Relaxed structures from a DFT study of interstitial Al in AlN (P63mc)

They can include metastable forms, forms that only their symmetry keeps from distorting, and reference structures, such as a clean host or a free molecule. Many lattices were held, and may come from another functional. Learned potentials proposed many of the starting structures, and made any amorphous part.

A supercell with the defect (81 Al and 80 N atoms, charge +3), relaxed in r2SCAN:
161
Lattice="-12.4285 0 0 6.2142 -5.3817 9.9579 -1.5536 13.4542 0" pbc="T T T"
Al -12.43 1.807 0.023
Al -9.329 1.778 0.009
Al -3.108 1.797 0.018
Al -10.881 4.477 0.007
Al -1.562 4.485 0.014
Al -1.538 9.867 0.002
Al -12.436 12.567 0.012
Al -9.325 12.571 0.009
Al -3.093 12.592 0.023
Al -6.075 9.046 1.601
N -7.774 4.364 1.847
N -10.974 9.913 1.848
N -4.546 9.936 1.78
N -10.889 -0.887 1.907
N -7.754 -0.931 1.905
N -4.663 -0.929 1.895
N -1.551 -0.875 1.913
N -9.327 1.761 1.908
N -6.205 1.763 1.892
N -3.114 1.796 1.915
N -0.004 1.807 1.92
N -10.869 4.485 1.911
N -4.677 4.502 1.903
N -1.563 4.489 1.914
N -9.298 7.188 1.904
N -6.308 7.214 1.918
N -3.135 7.185 1.893
N -0.004 7.178 1.899
N -7.777 9.76 1.922
N -1.563 9.87 1.895
Al -7.82 6.084 2.314
Al -9.51 9.018 2.323
Al -10.892 0.897 2.504
Al -7.762 0.88 2.487
Al -4.656 0.881 2.493
Al -1.552 0.913 2.511
Al -9.35 3.535 2.488
Al -6.192 3.54 2.478
Al -3.111 3.591 2.502
Al -0.01 3.592 2.505
Al -10.901 6.264 2.497
Al -4.665 6.283 2.511
Al -1.568 6.276 2.49
Al -3.094 8.972 2.487
Al -0.047 8.967 2.486
Al -10.897 11.695 2.485
Al -7.757 11.651 2.517
Al -4.644 11.682 2.491
Al -1.559 11.666 2.494
Al -7.524 8.211 3.381
N -7.732 6.414 4.266
N -9.187 8.933 4.27
N -9.304 -1.803 4.378
N -6.211 -1.776 4.402
N -3.119 -1.812 4.383
N 0.003 -1.8 4.39
N -7.766 0.903 4.382
N -4.66 0.901 4.391
N -1.552 0.892 4.417
N 1.553 0.9 4.408
N -9.313 3.614 4.388
N -6.212 3.604 4.374
N -3.1 3.588 4.408
N 0.001 3.588 4.417
N -4.645 6.273 4.402
N -1.551 6.276 4.395
N 1.554 6.277 4.396
N -3.12 8.966 4.377
N 0.023 8.967 4.377
N -6.285 8.927 4.504
Al -7.753 4.498 4.941
Al -7.772 -0.875 4.987
Al -4.65 -0.88 4.989
Al -1.554 -0.912 4.98
Al 1.556 -0.903 4.978
Al -9.316 1.795 4.972
Al -6.216 1.795 4.975
Al -3.107 1.789 4.984
Al -0.001 1.79 5.001
Al -4.648 4.472 4.984
Al -1.55 4.483 4.998
Al 1.547 4.477 4.992
Al -9.366 7.152 5.013
Al -3.089 7.179 4.986
Al -0.01 7.179 4.977
Al -4.677 9.853 4.967
Al -1.553 9.866 4.976
Al 1.564 9.873 4.959
Al -6.104 7.132 5.128
Al -7.75 9.987 5.13
N 3.133 -3.602 6.846
N -7.76 4.523 6.826
N -3.118 -3.603 6.866
N 0.004 -3.599 6.869
N -7.767 -0.894 6.881
N -4.667 -0.898 6.883
N -1.558 -0.915 6.882
N 1.562 -0.907 6.874
N -6.219 1.799 6.872
N -3.113 1.788 6.892
N -0.002 1.799 6.937
N 3.112 1.794 6.867
N -4.66 4.49 6.883
N -1.545 4.479 6.933
N 1.556 4.491 6.915
N -9.303 7.192 6.867
N -3.106 7.175 6.88
N 0 7.181 6.868
N -6.224 -3.566 6.956
N -6.207 7.16 6.954
Al -6.222 3.591 7.445
Al 3.139 3.582 7.423
Al 1.555 6.311 7.447
Al -6.22 -1.762 7.517
Al -3.12 -1.811 7.459
Al 0.009 -1.807 7.453
Al 3.116 -1.8 7.466
Al -7.768 0.897 7.468
Al -4.673 0.894 7.466
Al -1.571 0.872 7.45
Al 1.572 0.882 7.454
Al -3.123 3.576 7.454
Al 0.012 3.591 7.48
Al -7.771 6.279 7.505
Al -4.637 6.274 7.501
Al -1.55 6.297 7.463
Al -6.21 8.976 7.506
Al -3.108 8.973 7.467
Al 0.007 8.974 7.459
Al 3.105 8.978 7.512
N -6.231 3.581 9.341
N 3.159 3.573 9.312
N 1.573 6.338 9.328
N -4.67 -4.483 9.388
N -1.556 -4.485 9.369
N 1.563 -4.484 9.359
N 4.662 -4.47 9.389
N -6.22 -1.782 9.398
N -3.131 -1.818 9.357
N 0.012 -1.81 9.353
N 3.109 -1.801 9.367
N -4.673 0.891 9.374
N -1.582 0.858 9.377
N 1.559 0.885 9.368
N 4.654 0.892 9.369
N -3.144 3.579 9.377
N -7.777 6.279 9.386
N -4.659 6.291 9.381
N -1.553 6.288 9.373
N 0.026 3.601 9.547
Al 1.718 4.581 9.825
Al 0.007 -3.602 9.95
Al -1.565 -0.975 9.897
Al -0.016 1.692 9.865
Al -6.228 1.79 9.949
Al -3.133 1.776 9.919
Al 3.115 1.791 9.947
Al -4.718 4.504 9.906
Al -1.643 4.52 9.872
Al 1.561 -0.919 9.954
Al 0.008 7.189 9.954
